Relaxed structures from a DFT study of the Ti-terminated C49 TiSi2(010) / 8 F atoms per nm² / Si2-terminated C49 TiSi2(010) junction

They can include metastable forms and reference structures, such as a clean host or a free molecule. Learned potentials proposed many of the starting structures, and made any amorphous part.

The stack (F5Si63Ti34), relaxed in r2SCAN under constraints:
102
Lattice="7.9037 0 0 0.0685 7.9546 0 0 0 39" pbc="T T F"
Ti 6.33 0.795 6.5
Ti 3.182 2.386 6.5
Ti 0.034 3.977 6.5
Ti 4.79 5.568 6.5
Ti 1.642 7.159 6.5
Si 3.952 0 7.106
Si 0.804 1.591 7.106
Si 5.56 3.182 7.106
Si 2.412 4.773 7.106
Si 7.168 6.364 7.106
Si 0 0 8.683
Si 4.756 1.591 8.683
Si 1.608 3.182 8.683
Si 6.364 4.773 8.683
Si 3.216 6.364 8.683
Ti 2.378 0.795 9.289
Ti 7.134 2.386 9.289
Ti 3.986 3.977 9.289
Ti 0.838 5.568 9.289
Ti 5.594 7.159 9.289
Si 6.329 0.798 11.28
Si 0.811 1.596 11.311
Si 3.183 2.388 11.304
Si 5.556 3.183 11.311
Si 0.04 3.984 11.308
Si 2.41 4.769 11.346
Si 4.788 5.567 11.296
Si 7.166 6.369 11.339
Si 1.636 7.153 11.303
Si 4.016 7.949 11.311
Ti 0.006 0.048 13.288
Ti 4.758 1.57 13.287
Ti 1.614 3.152 13.347
Ti 6.361 4.807 13.281
Ti 3.196 6.317 13.286
Si 7.094 2.453 13.729
Si 2.426 0.723 13.804
Si 5.574 7.129 13.899
Si 4.031 4.004 14.084
Si 0.79 5.588 14.294
F 0.15 0.524 15.469
F 4.769 1.442 15.494
F 1.441 2.712 15.501
F 2.571 0.581 15.624
F 6.927 2.644 15.599
Si 2.761 5.259 15.852
Si 6.581 6.153 15.881
Si 4.979 4.515 16.363
Ti 3.26 2.6 16.526
Ti 0.316 4.107 16.55
Ti 6.357 0.755 16.59
Ti 1.319 7.171 16.592
Si 3.183 6.44 18.438
Si 6.399 4.77 18.543
Si 5.532 7.183 18.494
Si 7.855 0.036 18.642
Si 2.33 0.845 18.55
Si 4.743 1.63 18.573
Si 7.18 2.404 18.553
Si 1.637 3.229 18.583
Si 4.015 4.022 18.586
Si 0.83 5.616 18.598
Ti 3.928 0.049 20.564
Ti 0.795 1.642 20.595
Ti 5.56 3.23 20.565
Ti 2.418 4.838 20.558
Ti 7.119 6.398 20.568
Si 6.311 0.841 21.144
Si 1.621 7.205 21.13
Si 3.177 2.439 21.157
Si 7.931 4.028 21.151
Si 4.77 5.618 21.172
Si 2.363 0.838 22.73
Si 7.119 2.433 22.736
Si 3.972 4.024 22.749
Si 0.824 5.618 22.736
Si 5.578 7.212 22.741
Ti 7.887 0.047 23.343
Ti 4.741 1.639 23.343
Ti 1.596 3.228 23.343
Ti 6.349 4.82 23.341
Ti 3.201 6.41 23.343
Si 3.936 0.046 25.337
Si 6.314 0.842 25.345
Si 0.788 1.637 25.337
Si 3.166 2.433 25.345
Si 5.544 3.228 25.337
Si 7.922 4.024 25.345
Si 2.397 4.819 25.337
Si 4.774 5.615 25.345
Si 7.152 6.41 25.337
Si 1.627 7.206 25.345
Ti 2.362 0.842 27.325
Ti 7.118 2.433 27.325
Ti 3.97 4.024 27.325
Ti 0.823 5.615 27.325
Ti 5.579 7.206 27.325
Si 7.888 0.046 27.931
Si 4.74 1.637 27.931
Si 1.592 3.228 27.931
Si 6.348 4.819 27.931
Si 3.201 6.41 27.931

The stack (F5Si71Ti38), relaxed in r2SCAN under constraints:
114
Lattice="7.9037 0 0 0.0685 7.9546 0 0 0 39" pbc="T T F"
Ti 6.33 0.795 6.5
Ti 3.182 2.386 6.5
Ti 0.034 3.977 6.5
Ti 4.79 5.568 6.5
Ti 1.642 7.159 6.5
Si 3.952 0 7.106
Si 0.804 1.591 7.106
Si 5.56 3.182 7.106
Si 2.412 4.773 7.106
Si 7.168 6.364 7.106
Si 0 0 8.683
Si 4.756 1.591 8.683
Si 1.608 3.182 8.683
Si 6.364 4.773 8.683
Si 3.216 6.364 8.683
Ti 2.378 0.795 9.289
Ti 7.134 2.386 9.289
Ti 3.986 3.977 9.289
Ti 0.838 5.568 9.289
Ti 5.594 7.159 9.289
Si 6.327 0.791 11.268
Si 0.802 1.596 11.293
Si 3.18 2.386 11.267
Si 5.562 3.177 11.297
Si 7.937 3.976 11.274
Si 2.417 4.773 11.298
Si 4.794 5.567 11.271
Si 7.163 6.364 11.286
Si 1.642 7.163 11.264
Si 4.019 7.951 11.291
Ti 7.895 0.006 13.228
Ti 4.756 1.603 13.271
Ti 1.608 3.194 13.269
Ti 6.368 4.748 13.275
Ti 3.22 6.357 13.27
Si 2.39 0.795 13.895
Si 0.835 5.582 13.871
Si 5.578 7.184 13.933
Si 7.113 2.355 13.975
Si 4.018 3.963 13.984
Si 3.172 2.335 15.542
Si 7.932 3.984 15.475
Si 4.804 5.62 15.521
Si 1.703 7.175 15.458
Si 6.176 0.78 15.587
Ti 2.438 4.817 15.924
Ti 7.209 6.385 15.934
Ti 0.779 1.552 15.988
Ti 5.536 3.155 16.226
Si 4.002 1.045 17.373
Si 3.376 6.655 17.687
F 7.31 6.265 17.792
F 0.63 1.518 17.876
Si 3.61 3.948 17.937
F 6.408 2.878 18.116
F 6.819 0.209 19.243
F 0.26 4.42 19.183
Si 3.085 1.977 19.37
Si 4.658 5.657 19.456
Si 1.998 7.07 19.618
Ti 5.338 3.16 19.745
Ti 7.286 6.216 19.831
Ti 0.585 1.223 19.863
Ti 2.098 4.506 19.922
Si 4.564 1.369 21.659
Si 5.419 6.947 21.704
Si 2.207 0.537 21.797
Si 6.926 2.173 21.766
Si 1.388 2.926 21.836
Si 3.796 3.757 21.838
Si 6.224 4.565 21.787
Si 3.046 6.133 21.761
Si 7.815 7.731 21.932
Si 0.665 5.345 21.964
Ti 6.134 0.587 23.833
Ti 3.017 2.141 23.797
Ti 4.623 5.375 23.786
Ti 7.742 3.735 23.861
Ti 1.481 6.934 23.868
Si 0.629 1.36 24.405
Si 5.365 2.97 24.395
Si 2.246 4.542 24.407
Si 6.988 6.148 24.404
Si 3.854 7.734 24.435
Si 4.582 1.377 25.997
Si 1.434 2.953 25.989
Si 6.18 4.554 25.988
Si 3.04 6.136 26.002
Si 7.789 7.734 25.994
Ti 2.204 0.573 26.6
Ti 6.956 2.168 26.604
Ti 3.809 3.756 26.596
Ti 0.66 5.344 26.6
Ti 5.412 6.937 26.604
Si 6.152 0.573 28.593
Si 0.626 1.368 28.601
Si 3.004 2.164 28.593
Si 5.382 2.959 28.601
Si 7.76 3.755 28.593
Si 2.234 4.55 28.601
Si 4.612 5.346 28.593
Si 6.99 6.141 28.601
Si 1.464 6.937 28.593
Si 3.842 7.732 28.601
Ti 4.578 1.368 30.581
Ti 1.43 2.959 30.581
Ti 6.186 4.55 30.581
Ti 3.038 6.141 30.581
Ti 7.794 7.732 30.581
Si 2.2 0.573 31.187
Si 6.956 2.164 31.187
Si 3.808 3.755 31.187
Si 0.66 5.346 31.187
Si 5.416 6.937 31.187

The stack (F5Si63Ti34), relaxed in r2SCAN under constraints:
102
Lattice="7.9037 0 0 0.0685 7.9546 0 0 0 39" pbc="T T F"
Ti 6.33 0.795 6.5
Ti 3.182 2.386 6.5
Ti 0.034 3.977 6.5
Ti 4.79 5.568 6.5
Ti 1.642 7.159 6.5
Si 3.952 0 7.106
Si 0.804 1.591 7.106
Si 5.56 3.182 7.106
Si 2.412 4.773 7.106
Si 7.168 6.364 7.106
Si 0 0 8.683
Si 4.756 1.591 8.683
Si 1.608 3.182 8.683
Si 6.364 4.773 8.683
Si 3.216 6.364 8.683
Ti 2.378 0.795 9.289
Ti 7.134 2.386 9.289
Ti 3.986 3.977 9.289
Ti 0.838 5.568 9.289
Ti 5.594 7.159 9.289
Si 6.333 0.795 11.315
Si 0.802 1.595 11.308
Si 3.19 2.381 11.289
Si 5.564 3.178 11.331
Si 7.936 3.979 11.279
Si 2.416 4.774 11.307
Si 4.789 5.565 11.313
Si 7.165 6.378 11.317
Si 1.643 7.163 11.284
Si 4.028 7.944 11.334
Ti 7.895 0.029 13.307
Ti 4.789 1.561 13.326
Ti 1.601 3.185 13.254
Ti 6.347 4.791 13.284
Ti 3.197 6.356 13.323
Si 2.405 0.809 13.705
Si 0.8 5.568 13.695
Si 7.107 2.444 14.029
Si 4.022 3.896 14
Si 5.603 7.182 14.301
F 1.627 3.143 15.427
F 0.805 5.402 15.542
F 2.781 6.51 15.512
F 2.412 0.864 15.58
Si 5.113 5.215 15.642
F 0.175 7.906 15.57
Si 4.56 2.552 16.174
Si 6.712 3.387 16.307
Ti 2.694 4.604 16.433
Ti 4.122 7.734 16.444
Ti 0.743 1.647 16.522
Ti 7.167 6.274 16.559
Si 2.393 0.67 18.52
Si 4.752 1.464 18.477
Si 7.174 2.3 18.536
Si 1.661 3.112 18.523
Si 4.06 3.861 18.483
Si 6.429 4.713 18.543
Si 0.901 5.501 18.528
Si 3.272 6.253 18.52
Si 5.64 7.084 18.486
Si 0.093 7.877 18.549
Ti 6.352 0.725 20.528
Ti 3.219 2.299 20.505
Ti 0.067 3.903 20.523
Ti 4.821 5.487 20.538
Ti 1.679 7.076 20.542
Si 0.835 1.512 21.106
Si 5.589 3.106 21.14
Si 2.452 4.686 21.11
Si 7.197 6.287 21.102
Si 4.052 7.875 21.111
Si 4.784 1.509 22.704
Si 1.639 3.1 22.696
Si 6.398 4.702 22.703
Si 3.251 6.28 22.697
Si 0.097 7.878 22.693
Ti 2.408 0.715 23.301
Ti 7.166 2.309 23.303
Ti 4.016 3.894 23.305
Ti 0.87 5.49 23.3
Ti 5.626 7.082 23.303
Si 6.36 0.717 25.295
Si 0.834 1.512 25.303
Si 3.212 2.307 25.295
Si 5.59 3.103 25.303
Si 0.064 3.898 25.295
Si 2.442 4.694 25.303
Si 4.82 5.489 25.295
Si 7.198 6.285 25.303
Si 1.673 7.08 25.295
Si 4.051 7.876 25.303
Ti 4.786 1.512 27.283
Ti 1.638 3.103 27.283
Ti 6.394 4.694 27.283
Ti 3.247 6.285 27.283
Ti 0.099 7.876 27.283
Si 2.408 0.717 27.889
Si 7.164 2.307 27.889
Si 4.016 3.898 27.889
Si 0.869 5.489 27.889
Si 5.624 7.08 27.889

The stack (F5Si63Ti34), relaxed in r2SCAN under constraints:
102
Lattice="7.9037 0 0 0.0685 7.9546 0 0 0 39" pbc="T T F"
Ti 6.33 0.795 6.5
Ti 3.182 2.386 6.5
Ti 0.034 3.977 6.5
Ti 4.79 5.568 6.5
Ti 1.642 7.159 6.5
Si 3.952 0 7.106
Si 0.804 1.591 7.106
Si 5.56 3.182 7.106
Si 2.412 4.773 7.106
Si 7.168 6.364 7.106
Si 0 0 8.683
Si 4.756 1.591 8.683
Si 1.608 3.182 8.683
Si 6.364 4.773 8.683
Si 3.216 6.364 8.683
Ti 2.378 0.795 9.289
Ti 7.134 2.386 9.289
Ti 3.986 3.977 9.289
Ti 0.838 5.568 9.289
Ti 5.594 7.159 9.289
Si 6.333 0.786 11.303
Si 0.796 1.59 11.32
Si 3.173 2.378 11.272
Si 5.567 3.177 11.291
Si 0.042 3.982 11.299
Si 2.403 4.778 11.318
Si 4.797 5.573 11.285
Si 7.177 6.369 11.337
Si 1.633 7.161 11.304
Si 4.018 7.95 11.311
Ti 4.751 1.578 13.268
Ti 1.582 3.153 13.314
Ti 6.38 4.805 13.257
Ti 3.21 6.355 13.266
Ti 0.016 0.024 13.356
Si 3.981 3.937 13.562
Si 2.42 0.738 13.846
Si 7.086 2.453 13.808
Si 5.598 7.212 14.114
Si 0.848 5.583 14.359
Si 4.712 5.371 15.252
F 1.462 2.733 15.525
F 0.142 0.546 15.585
F 4.689 1.766 15.635
F 6.916 2.731 15.634
F 2.59 0.503 15.678
Si 6.593 6.156 16.405
Si 2.828 5.082 16.539
Ti 6.301 0.769 16.655
Ti 3.083 2.493 16.73
Ti 0.317 4.091 16.675
Ti 1.272 7.144 16.697
Si 2.278 0.856 18.645
Si 7.103 2.419 18.63
Si 6.333 4.787 18.596
Si 3.124 6.434 18.625
Si 5.503 7.179 18.597
Si 7.811 0.053 18.731
Si 4.703 1.624 18.678
Si 3.954 4.026 18.653
Si 0.773 5.613 18.741
Si 1.563 3.217 18.751
Ti 3.886 0.033 20.665
Ti 0.737 1.633 20.704
Ti 5.51 3.23 20.671
Ti 2.375 4.829 20.687
Ti 7.077 6.393 20.673
Si 6.26 0.836 21.263
Si 3.128 2.428 21.26
Si 7.882 4.025 21.265
Si 4.73 5.609 21.291
Si 1.572 7.198 21.268
Si 2.32 0.835 22.846
Si 7.07 2.431 22.848
Si 3.925 4.013 22.857
Si 0.776 5.61 22.859
Si 5.533 7.205 22.858
Ti 7.842 0.044 23.449
Ti 1.547 3.221 23.449
Ti 4.695 1.632 23.451
Ti 6.301 4.815 23.451
Ti 3.156 6.405 23.45
Si 3.891 0.042 25.445
Si 0.743 1.632 25.445
Si 5.499 3.223 25.445
Si 2.352 4.814 25.445
Si 7.108 6.405 25.445
Si 6.269 0.837 25.453
Si 3.121 2.428 25.453
Si 7.877 4.019 25.453
Si 4.73 5.61 25.453
Si 1.582 7.201 25.453
Ti 2.317 0.837 27.433
Ti 7.073 2.428 27.433
Ti 3.925 4.019 27.433
Ti 0.778 5.61 27.433
Ti 5.534 7.201 27.433
Si 7.843 0.042 28.039
Si 4.695 1.632 28.039
Si 1.548 3.223 28.039
Si 6.303 4.814 28.039
Si 3.156 6.405 28.039

The stack (F5Si61Ti33), relaxed in r2SCAN under constraints:
99
Lattice="7.9037 0 0 0.0685 7.9546 0 0 0 39" pbc="T T F"
Ti 6.33 0.795 6.5
Ti 3.182 2.386 6.5
Ti 0.034 3.977 6.5
Ti 4.79 5.568 6.5
Ti 1.642 7.159 6.5
Si 3.952 0 7.106
Si 0.804 1.591 7.106
Si 5.56 3.182 7.106
Si 2.412 4.773 7.106
Si 7.168 6.364 7.106
Si 0 0 8.683
Si 4.756 1.591 8.683
Si 1.608 3.182 8.683
Si 6.364 4.773 8.683
Si 3.216 6.364 8.683
Ti 2.378 0.795 9.289
Ti 7.134 2.386 9.289
Ti 3.986 3.977 9.289
Ti 0.838 5.568 9.289
Ti 5.594 7.159 9.289
Si 6.325 0.801 11.302
Si 0.794 1.594 11.326
Si 3.182 2.377 11.286
Si 5.573 3.176 11.327
Si 0.039 3.975 11.307
Si 2.416 4.772 11.331
Si 4.795 5.567 11.3
Si 7.169 6.366 11.337
Si 1.632 7.163 11.308
Si 4.009 7.942 11.324
Ti 7.85 0.008 13.318
Ti 4.736 1.562 13.315
Ti 1.636 3.196 13.309
Ti 6.393 4.813 13.29
Ti 3.208 6.34 13.283
Si 2.319 0.758 13.835
Si 4.069 3.981 13.816
Si 5.548 7.117 14.033
Si 7.126 2.439 14.062
Si 0.867 5.588 14.178
F 7.833 0.185 15.406
F 4.662 1.675 15.4
F 1.74 3.065 15.394
F 2.319 0.638 15.559
Si 4.912 5.341 15.578
F 7.07 2.614 15.684
Ti 2.449 4.691 16.144
Ti 7.228 6.478 16.12
Ti 4.187 7.941 16.227
Si 4.104 3.946 18.103
Si 6.464 4.751 18.121
Si 0.918 5.566 18.095
Si 0.12 0.01 18.25
Si 3.289 6.355 18.176
Si 5.721 7.168 18.21
Si 2.513 0.794 18.305
Si 4.887 1.58 18.251
Si 7.259 2.36 18.298
Si 1.72 3.168 18.252
Ti 0.144 3.978 20.246
Ti 4.905 5.533 20.19
Ti 1.745 7.149 20.25
Ti 6.441 0.775 20.284
Ti 3.302 2.38 20.27
Si 0.913 1.585 20.835
Si 5.682 3.168 20.827
Si 2.524 4.763 20.768
Si 7.274 6.349 20.792
Si 4.128 7.934 20.777
Si 4.865 1.569 22.403
Si 1.721 3.181 22.4
Si 6.475 4.765 22.4
Si 3.33 6.348 22.381
Si 0.18 7.936 22.405
Ti 2.491 0.782 23.019
Ti 7.244 2.376 23.02
Ti 4.097 3.966 23.013
Ti 0.95 5.558 23.015
Ti 5.704 7.143 23.014
Si 6.441 0.783 25.005
Si 0.915 1.578 25.012
Si 3.293 2.374 25.005
Si 5.671 3.169 25.012
Si 0.146 3.965 25.005
Si 2.524 4.76 25.012
Si 4.902 5.556 25.005
Si 7.28 6.351 25.012
Si 1.754 7.147 25.005
Si 4.132 7.942 25.012
Ti 4.867 1.578 26.993
Ti 1.72 3.169 26.993
Ti 6.475 4.76 26.993
Ti 3.328 6.351 26.993
Ti 0.18 7.942 26.993
Si 2.489 0.783 27.599
Si 7.245 2.374 27.599
Si 4.098 3.965 27.599
Si 0.95 5.556 27.599
Si 5.706 7.147 27.599

The stack (F5Si63Ti34), relaxed in r2SCAN under constraints:
102
Lattice="7.9037 0 0 0.0685 7.9546 0 0 0 39" pbc="T T F"
Ti 6.33 0.795 6.5
Ti 3.182 2.386 6.5
Ti 0.034 3.977 6.5
Ti 4.79 5.568 6.5
Ti 1.642 7.159 6.5
Si 3.952 0 7.106
Si 0.804 1.591 7.106
Si 5.56 3.182 7.106
Si 2.412 4.773 7.106
Si 7.168 6.364 7.106
Si 0 0 8.683
Si 4.756 1.591 8.683
Si 1.608 3.182 8.683
Si 6.364 4.773 8.683
Si 3.216 6.364 8.683
Ti 2.378 0.795 9.289
Ti 7.134 2.386 9.289
Ti 3.986 3.977 9.289
Ti 0.838 5.568 9.289
Ti 5.594 7.159 9.289
Si 6.319 0.791 11.313
Si 0.814 1.587 11.315
Si 3.191 2.381 11.298
Si 5.555 3.19 11.327
Si 0.038 3.979 11.256
Si 2.425 4.772 11.291
Si 4.788 5.574 11.318
Si 7.154 6.38 11.3
Si 1.64 7.163 11.276
Si 4.024 7.948 11.339
Ti 4.773 1.592 13.324
Ti 1.648 3.177 13.28
Ti 6.332 4.775 13.267
Ti 3.173 6.355 13.302
Ti 0.068 7.938 13.327
Si 0.795 5.536 13.354
Si 7.207 2.386 13.64
Si 2.414 0.81 13.865
Si 3.98 3.977 14.101
Si 5.475 7.159 14.347
Si 5.904 3.07 15.422
F 2.446 6.384 15.483
F 0.33 7.721 15.532
F 1.471 3.103 15.556
F 2.455 0.912 15.652
F 0.183 5.177 15.876
Si 5.587 0.91 16.178
Si 4.7 4.836 16.436
Ti 0.228 1.555 16.539
Ti 6.813 6.496 16.643
Ti 2.053 4.738 16.664
Ti 3.673 7.451 16.69
Si 4.387 1.435 18.522
Si 2.014 0.643 18.587
Si 6.736 2.31 18.583
Si 1.224 3.052 18.604
Si 3.637 3.813 18.561
Si 6.05 4.682 18.605
Si 0.5 5.491 18.696
Si 2.848 6.202 18.727
Si 5.241 7.031 18.699
Si 7.627 7.886 18.651
Ti 5.969 0.686 20.63
Ti 2.833 2.242 20.607
Ti 7.585 3.856 20.645
Ti 4.456 5.405 20.639
Ti 1.291 7.046 20.673
Si 0.448 1.472 21.219
Si 5.209 3.043 21.245
Si 2.067 4.637 21.226
Si 6.815 6.243 21.232
Si 3.676 7.818 21.216
Si 4.404 1.454 22.81
Si 1.262 3.051 22.808
Si 6.016 4.644 22.812
Si 2.874 6.231 22.81
Si 7.621 7.832 22.814
Ti 2.03 0.664 23.417
Ti 6.783 2.259 23.418
Ti 3.638 3.844 23.419
Ti 0.491 5.44 23.416
Ti 5.246 7.03 23.418
Si 5.982 0.666 25.409
Si 0.456 1.461 25.417
Si 2.834 2.257 25.409
Si 5.212 3.052 25.417
Si 7.59 3.848 25.409
Si 2.064 4.643 25.417
Si 4.442 5.439 25.409
Si 6.82 6.234 25.417
Si 1.294 7.029 25.409
Si 3.672 7.825 25.417
Ti 4.408 1.461 27.397
Ti 1.26 3.052 27.397
Ti 6.016 4.643 27.397
Ti 2.868 6.234 27.397
Ti 7.624 7.825 27.397
Si 2.03 0.666 28.003
Si 6.786 2.257 28.003
Si 3.638 3.848 28.003
Si 0.49 5.439 28.003
Si 5.246 7.029 28.003

The stack (F5Si61Ti33), relaxed in r2SCAN under constraints:
99
Lattice="7.9037 0 0 0.0685 7.9546 0 0 0 39" pbc="T T F"
Ti 6.33 0.795 6.5
Ti 3.182 2.386 6.5
Ti 0.034 3.977 6.5
Ti 4.79 5.568 6.5
Ti 1.642 7.159 6.5
Si 3.952 0 7.106
Si 0.804 1.591 7.106
Si 5.56 3.182 7.106
Si 2.412 4.773 7.106
Si 7.168 6.364 7.106
Si 0 0 8.683
Si 4.756 1.591 8.683
Si 1.608 3.182 8.683
Si 6.364 4.773 8.683
Si 3.216 6.364 8.683
Ti 2.378 0.795 9.289
Ti 7.134 2.386 9.289
Ti 3.986 3.977 9.289
Ti 0.838 5.568 9.289
Ti 5.594 7.159 9.289
Si 6.329 0.794 11.315
Si 0.793 1.597 11.3
Si 3.195 2.384 11.274
Si 5.58 3.162 11.326
Si 0.046 3.972 11.303
Si 2.422 4.774 11.346
Si 4.798 5.558 11.31
Si 7.165 6.363 11.338
Si 1.634 7.156 11.287
Si 4.023 7.937 11.314
Si 2.341 0.829 13.33
Ti 4.753 1.566 13.325
Ti 1.644 3.216 13.326
Ti 6.399 4.762 13.272
Ti 3.173 6.393 13.326
Ti 7.943 7.951 13.319
Si 4.092 4.024 13.859
Si 0.774 5.517 14.036
Si 7.145 2.41 14.074
Si 5.611 7.058 14.089
F 0.209 0.133 15.382
F 4.505 1.606 15.396
F 1.831 3.111 15.403
F 2.658 6.862 15.463
F 7.072 2.49 15.707
Si 5.133 5.149 15.695
Ti 2.552 4.81 16.105
Ti 7.323 6.508 16.11
Ti 4.263 7.81 16.197
Si 2.558 0.78 18.129
Si 4.157 3.935 18.079
Si 6.521 4.748 18.076
Si 0.993 5.567 18.084
Si 0.191 0.006 18.236
Si 4.959 1.562 18.232
Si 1.765 3.175 18.2
Si 5.801 7.167 18.202
Si 7.316 2.349 18.276
Si 3.395 6.335 18.258
Ti 3.366 2.36 20.206
Ti 0.215 3.974 20.214
Ti 4.986 5.515 20.182
Ti 1.817 7.151 20.222
Ti 6.513 0.763 20.266
Si 0.981 1.579 20.799
Si 5.75 3.149 20.799
Si 2.598 4.75 20.75
Si 7.351 6.34 20.776
Si 4.204 7.92 20.753
Si 4.936 1.557 22.374
Si 1.798 3.164 22.37
Si 6.55 4.749 22.375
Si 3.404 6.334 22.356
Si 0.254 7.926 22.38
Ti 2.565 0.768 22.989
Ti 7.32 2.362 22.99
Ti 4.172 3.951 22.986
Ti 1.025 5.542 22.986
Ti 5.779 7.129 22.987
Si 6.52 0.766 24.975
Si 0.994 1.561 24.983
Si 3.372 2.356 24.975
Si 5.75 3.152 24.983
Si 0.224 3.947 24.975
Si 2.602 4.743 24.983
Si 4.98 5.538 24.975
Si 7.358 6.334 24.983
Si 1.833 7.129 24.975
Si 4.211 7.925 24.983
Ti 4.946 1.561 26.963
Ti 1.798 3.152 26.963
Ti 6.554 4.743 26.963
Ti 3.407 6.334 26.963
Ti 0.259 7.925 26.963
Si 2.568 0.766 27.569
Si 7.324 2.356 27.569
Si 4.176 3.947 27.569
Si 1.029 5.538 27.569
Si 5.784 7.129 27.569

The stack (F5Si67Ti36), relaxed in r2SCAN under constraints:
108
Lattice="7.9037 0 0 0.0685 7.9546 0 0 0 39" pbc="T T F"
Ti 6.33 0.795 6.5
Ti 3.182 2.386 6.5
Ti 0.034 3.977 6.5
Ti 4.79 5.568 6.5
Ti 1.642 7.159 6.5
Si 3.952 0 7.106
Si 0.804 1.591 7.106
Si 5.56 3.182 7.106
Si 2.412 4.773 7.106
Si 7.168 6.364 7.106
Si 0 0 8.683
Si 4.756 1.591 8.683
Si 1.608 3.182 8.683
Si 6.364 4.773 8.683
Si 3.216 6.364 8.683
Ti 2.378 0.795 9.289
Ti 7.134 2.386 9.289
Ti 3.986 3.977 9.289
Ti 0.838 5.568 9.289
Ti 5.594 7.159 9.289
Si 6.337 0.794 11.265
Si 0.815 1.593 11.284
Si 3.183 2.388 11.281
Si 5.554 3.178 11.304
Si 7.933 3.98 11.268
Si 2.419 4.775 11.305
Si 4.789 5.561 11.285
Si 7.164 6.359 11.301
Si 1.655 7.158 11.273
Si 4.013 7.95 11.318
Ti 1.594 3.216 13.229
Ti 0.026 0 13.256
Ti 4.761 1.568 13.257
Ti 6.345 4.751 13.291
Ti 3.228 6.364 13.293
Si 7.167 2.366 13.847
Si 5.605 7.14 13.944
Si 0.838 5.635 13.96
Si 2.411 0.901 14.075
Si 3.888 3.841 14.117
Si 6.566 0.752 15.406
Si 0.114 3.896 15.371
Si 4.792 5.505 15.505
Si 1.619 7.362 15.596
Ti 4.075 0.15 16.011
Ti 5.55 3.027 15.97
Ti 2.382 4.906 15.973
Ti 7.18 6.271 16.054
F 4.073 1.958 16.819
F 2.238 3.794 17.516
F 0.671 1.714 17.57
F 6.403 2.737 17.785
Si 5.376 6.708 17.899
Si 0.784 6.417 18.098
Si 2.976 7.259 18.153
Ti 6.951 0.721 18.327
Ti 0.399 3.592 18.317
F 4.391 3.874 18.622
Si 2.877 0.64 20.183
Si 4.447 3.7 20.24
Si 5.245 1.337 20.285
Si 2.009 2.905 20.329
Si 6.824 4.528 20.343
Si 1.227 5.285 20.268
Si 3.692 6.184 20.282
Si 6.06 6.928 20.259
Si 0.528 7.701 20.304
Si 7.606 2.132 20.426
Ti 2.9 4.537 22.203
Ti 4.476 7.717 22.249
Ti 1.283 1.313 22.326
Ti 5.999 2.948 22.312
Ti 7.624 6.117 22.299
Si 6.786 0.553 22.865
Si 3.639 2.145 22.896
Si 0.504 3.725 22.853
Si 5.25 5.336 22.899
Si 2.116 6.897 22.884
Si 2.84 0.542 24.47
Si 7.594 2.141 24.46
Si 4.442 3.738 24.478
Si 1.303 5.311 24.463
Si 6.056 6.923 24.471
Ti 5.215 1.347 25.063
Ti 2.071 2.935 25.06
Ti 6.822 4.529 25.062
Ti 3.678 6.118 25.063
Ti 0.53 7.705 25.062
Si 6.791 0.549 27.064
Si 1.265 1.344 27.056
Si 3.643 2.14 27.064
Si 6.021 2.935 27.056
Si 0.495 3.731 27.064
Si 2.873 4.526 27.056
Si 5.251 5.321 27.064
Si 7.629 6.117 27.056
Si 2.103 6.912 27.064
Si 4.481 7.708 27.056
Ti 2.839 0.549 29.044
Ti 7.595 2.14 29.044
Ti 4.447 3.731 29.044
Ti 1.299 5.321 29.044
Ti 6.055 6.912 29.044
Si 5.217 1.344 29.65
Si 2.069 2.935 29.65
Si 6.825 4.526 29.65
Si 3.677 6.117 29.65
Si 0.529 7.708 29.65
